Relaxed structures from a DFT study of gaseous HfF3; name: hafnium trifluoride

They can include metastable forms and fragments. An ion may have rearranged or come apart. Learned potentials proposed many of the starting structures.

The cation of HfF3 (3 F and 1 Hf atoms, charge +1, singlet), relaxed in ωB97X-D3(BJ):
4
pbc="F F F"
Hf 0.375 0.01 0.241
F 0.665 -1.02 -1.264
F -0.068 1.737 -0.245
F -0.972 -0.727 1.268

The anion of HfF3 (3 F and 1 Hf atoms, charge -1, singlet), relaxed in ωB97X-D3(BJ):
4
pbc="F F F"
Hf -0.001 0.002 0.002
F 0.952 -1.135 -1.259
F -0.002 1.935 -0.242
F -0.95 -0.802 1.499
